Relaxed surfaces of Si3Li4Ge3Rh4Pd8 (C2/m)

Miller indices refer to the conventional cell with roughly a = 13.6 Å, b = 5.7 Å, c = 8.4 Å, beta = 112.8°. A slab's termination, or an adsorbate's site, needn't be the most stable one. Unless it was free, the lattice is the bulk crystal's, which may come from another functional.

A (100) slab (6 Ge, 8 Li, 16 Pd, 8 Rh and 6 Si atoms), relaxed in RPBE:
44
Lattice="5.8293 0 0 0 8.4729 0 0 0 25.1246" pbc="T T F"
Li 0 6.462 6.724
Ge 2.915 6.457 7.317
Pd 1.494 0.179 7.372
Pd 4.336 0.179 7.372
Pd 1.513 4.262 7.359
Pd 4.317 4.262 7.359
Si 2.915 2.219 7.494
Si 0 0.126 9.338
Li 2.915 0.108 9.422
Rh 1.404 2.208 9.401
Rh 4.425 2.208 9.401
Ge 0 4.361 9.405
Rh 1.394 6.502 9.39
Rh 4.435 6.502 9.39
Li 2.915 4.375 9.456
Si 2.915 6.505 11.282
Ge 2.915 2.27 11.383
Pd 1.412 0.059 11.488
Pd 4.417 0.059 11.488
Li 0 2.269 11.568
Pd 1.438 4.475 11.6
Pd 4.392 4.475 11.6
Pd 1.477 6.496 13.524
Pd 4.352 6.496 13.524
Li 2.915 0.228 13.556
Pd 1.503 2.438 13.636
Pd 4.327 2.438 13.636
Ge 0 0.227 13.741
Si 0 4.466 13.843
Rh 1.511 0.29 15.724
Rh 4.319 0.29 15.724
Li 0 2.389 15.703
Rh 1.521 4.468 15.735
Rh 4.309 4.468 15.735
Li 0 6.596 15.669
Ge 2.915 6.61 15.719
Si 2.915 2.372 15.786
Si 0 0.279 17.631
Pd 1.421 2.319 17.753
Pd 4.408 2.319 17.753
Ge 0 4.514 17.807
Pd 1.402 6.709 17.766
Pd 4.427 6.709 17.766
Li 2.915 4.509 18.401

A (100) slab with O added as an adsorbate (6 Ge, 8 Li, 1 O, 16 Pd, 8 Rh and 6 Si atoms), relaxed in RPBE with the first 29 atoms held:
45
Lattice="5.8293 0 0 0 8.4729 0 0 0 25.1246" pbc="T T F"
Li 0 6.462 5.474
Pd 1.494 0.179 6.122
Pd 4.336 0.179 6.122
Pd 1.513 4.262 6.109
Pd 4.317 4.262 6.109
Ge 2.915 6.457 6.067
Si 2.915 2.219 6.244
Si 0 0.126 8.088
Rh 1.394 6.502 8.14
Rh 4.435 6.502 8.14
Li 2.915 0.108 8.172
Rh 1.404 2.208 8.151
Rh 4.425 2.208 8.151
Ge 0 4.361 8.155
Li 2.915 4.375 8.206
Si 2.915 6.505 10.032
Ge 2.915 2.27 10.133
Pd 1.412 0.059 10.238
Pd 4.417 0.059 10.238
Li 0 2.269 10.318
Pd 1.438 4.475 10.35
Pd 4.392 4.475 10.35
Li 2.915 0.228 12.306
Pd 1.477 6.496 12.274
Pd 4.352 6.496 12.274
Pd 1.503 2.438 12.386
Pd 4.327 2.438 12.386
Ge 0 0.227 12.491
Si 0 4.466 12.593
Li 5.829 2.418 14.449
Rh 1.525 4.501 14.446
Rh 4.302 4.501 14.444
Li 5.828 6.638 14.413
Ge 2.914 6.671 14.438
Rh 1.499 0.341 14.522
Rh 4.329 0.342 14.523
Si 2.913 2.407 14.545
Si 0 0.192 16.451
Pd 1.436 2.527 16.481
Pd 4.385 2.531 16.48
Ge 5.827 4.636 16.469
Pd 1.439 6.707 16.504
Pd 4.388 6.708 16.503
Li 2.912 4.56 17.242
O 5.822 1.171 17.76

A (100) slab with O added as an adsorbate (6 Ge, 8 Li, 1 O, 16 Pd, 8 Rh and 6 Si atoms), relaxed in RPBE with the first 29 atoms held:
45
Lattice="5.8293 0 0 0 8.4729 0 0 0 25.1246" pbc="T T F"
Li 0 6.462 5.474
Pd 1.494 0.179 6.122
Pd 4.336 0.179 6.122
Pd 1.513 4.262 6.109
Pd 4.317 4.262 6.109
Ge 2.915 6.457 6.067
Si 2.915 2.219 6.244
Si 0 0.126 8.088
Rh 1.394 6.502 8.14
Rh 4.435 6.502 8.14
Li 2.915 0.108 8.172
Rh 1.404 2.208 8.151
Rh 4.425 2.208 8.151
Ge 0 4.361 8.155
Li 2.915 4.375 8.206
Si 2.915 6.505 10.032
Ge 2.915 2.27 10.133
Pd 1.412 0.059 10.238
Pd 4.417 0.059 10.238
Li 0 2.269 10.318
Pd 1.438 4.475 10.35
Pd 4.392 4.475 10.35
Li 2.915 0.228 12.306
Pd 1.477 6.496 12.274
Pd 4.352 6.496 12.274
Pd 1.503 2.438 12.386
Pd 4.327 2.438 12.386
Ge 0 0.227 12.491
Si 0 4.466 12.593
Rh 1.511 0.263 14.438
Li 0.015 6.564 14.429
Rh 4.308 0.24 14.462
Si 2.908 2.345 14.536
Li 0.022 2.356 14.472
Rh 1.53 4.431 14.486
Rh 4.338 4.424 14.528
Ge 2.916 6.556 14.45
Si 5.808 0.174 16.329
Pd 1.459 2.072 16.535
Pd 4.401 2.24 16.478
Pd 4.415 6.64 16.537
Pd 1.471 6.758 16.515
Ge 0.075 4.589 16.571
Li 2.748 4.379 17.536
O 1.032 3.75 17.885

A (100) slab with CO added as an adsorbate (1 C, 6 Ge, 8 Li, 1 O, 16 Pd, 8 Rh and 6 Si atoms), relaxed in RPBE with the first 29 atoms held:
46
Lattice="5.8293 0 0 0 8.4729 0 0 0 25.1246" pbc="T T F"
Li 0 6.462 5.474
Pd 1.494 0.179 6.122
Pd 4.336 0.179 6.122
Pd 1.513 4.262 6.109
Pd 4.317 4.262 6.109
Ge 2.915 6.457 6.067
Si 2.915 2.219 6.244
Si 0 0.126 8.088
Rh 1.394 6.502 8.14
Rh 4.435 6.502 8.14
Li 2.915 0.108 8.172
Rh 1.404 2.208 8.151
Rh 4.425 2.208 8.151
Ge 0 4.361 8.155
Li 2.915 4.375 8.206
Si 2.915 6.505 10.032
Ge 2.915 2.27 10.133
Pd 1.412 0.059 10.238
Pd 4.417 0.059 10.238
Li 0 2.269 10.318
Pd 1.438 4.475 10.35
Pd 4.392 4.475 10.35
Li 2.915 0.228 12.306
Pd 1.477 6.496 12.274
Pd 4.352 6.496 12.274
Pd 1.503 2.438 12.386
Pd 4.327 2.438 12.386
Ge 0 0.227 12.491
Si 0 4.466 12.593
Li 0 2.389 14.445
Rh 1.509 0.272 14.476
Rh 4.32 0.273 14.476
Si 2.913 2.369 14.539
Rh 1.523 4.484 14.472
Rh 4.306 4.483 14.471
Li 0 6.601 14.5
Ge 2.916 6.61 14.469
Si 0 0.292 16.375
Pd 1.417 2.333 16.487
Pd 4.411 2.333 16.487
Ge 5.828 4.523 16.518
Pd 1.484 6.761 16.688
Pd 4.346 6.761 16.687
Li 2.914 4.498 17.196
C 2.911 6.842 18.245
O 2.908 7.092 19.389
